Relaxed surfaces of LaZnAsO (P4/nmm)

Miller indices refer to the conventional cell with roughly a = 4.1 Å, c = 9.1 Å. A slab's termination, or an adsorbate's site, needn't be the most stable one. Unless it was free, the lattice is the bulk crystal's, which may come from another functional.

A (102) slab (8 As, 8 La, 8 O and 8 Zn atoms), relaxed in r2SCAN:
32
Lattice="4.0896 0 0 0 12.2422 0 0 0 26.2902" pbc="T T F"
O 1.022 4.057 7.914
Zn 1.022 10.163 8.125
As 1.022 7.672 8.251
La 1.022 1.827 8.642
La 3.067 4.954 8.634
As 3.067 11.38 8.659
Zn 3.067 8.741 9.284
O 3.067 2.718 9.368
Zn 1.022 7.484 10.796
O 1.022 1.374 10.901
As 1.022 4.971 11.351
La 1.022 11.311 11.57
La 3.067 2.272 11.762
As 3.067 8.621 11.885
Zn 3.067 6.128 12.385
O 3.067 12.225 12.389
Zn 1.022 4.695 13.905
O 1.022 10.84 13.902
As 1.022 2.202 14.405
La 1.022 8.551 14.528
La 3.067 11.754 14.72
As 3.067 5.852 14.939
O 3.067 9.448 15.389
Zn 3.067 3.339 15.495
O 1.022 8.105 16.922
Zn 1.022 2.082 17.006
La 3.067 8.996 17.648
As 1.022 11.685 17.631
La 1.022 5.869 17.656
As 3.067 3.151 18.039
Zn 3.067 0.66 18.165
O 3.067 6.766 18.376

A (103) slab (10 As, 10 La, 10 O and 10 Zn atoms), relaxed in r2SCAN with the first 13 atoms held:
40
Lattice="4.0896 0 0 0 15.2806 0 0 0 27.8437" pbc="T T F"
Zn 3.067 1.325 12.696
As 3.067 3.883 12.71
O 1.022 8.966 12.696
La 1.022 6.597 12.936
La 3.067 9.693 13.675
O 3.067 7.324 13.915
As 1.022 12.407 13.9
Zn 1.022 14.964 13.915
As 3.067 0.599 15.148
O 1.022 5.682 15.134
Zn 3.067 13.322 15.134
La 1.022 3.314 15.374
La 3.067 6.409 16.112
O 1.022 0.472 7.997
La 1.022 13.528 8.211
La 3.067 1.22 8.952
As 1.022 3.778 8.971
O 3.067 14.04 9.059
Zn 1.022 6.217 9.307
As 3.067 7.297 10.054
O 1.022 12.235 10.126
Zn 3.067 4.617 10.25
La 1.022 9.83 10.573
La 3.067 12.979 11.337
As 1.022 0.426 11.414
Zn 1.022 3.023 11.445
O 3.067 10.622 11.392
O 3.067 3.994 16.315
As 1.022 9.145 16.254
Zn 1.022 11.675 16.509
O 1.022 2.328 17.552
As 3.067 12.648 17.555
Zn 3.067 10.06 17.667
La 1.022 0.012 17.92
La 3.067 3.108 18.472
O 3.067 0.77 18.764
Zn 1.022 8.422 18.76
As 1.022 5.628 18.866
Zn 3.067 6.792 19.595
As 3.067 9.2 20.005

A (101) slab (6 As, 6 La, 6 O and 6 Zn atoms), relaxed in r2SCAN:
24
Lattice="4.0896 0 0 0 9.9848 0 0 0 26.2255" pbc="T T F"
As 1.022 6.468 7.817
O 1.022 2.87 8.53
Zn 3.067 7.485 8.537
La 3.067 3.948 8.92
La 1.022 0.988 9.885
O 3.067 2.05 10.324
Zn 1.022 7.003 10.285
As 3.067 8.511 10.883
As 1.022 4.799 11.596
Zn 3.067 6.252 12.149
O 1.022 1.252 12.198
La 3.067 2.37 12.735
La 1.022 9.225 13.49
O 3.067 0.358 14.027
Zn 1.022 5.343 14.077
As 3.067 6.796 14.629
As 1.022 3.083 15.342
Zn 3.067 4.592 15.941
O 1.022 9.545 15.902
La 3.067 0.622 16.34
La 1.022 7.647 17.305
Zn 1.022 4.11 17.688
O 3.067 8.724 17.695
As 3.067 5.126 18.408
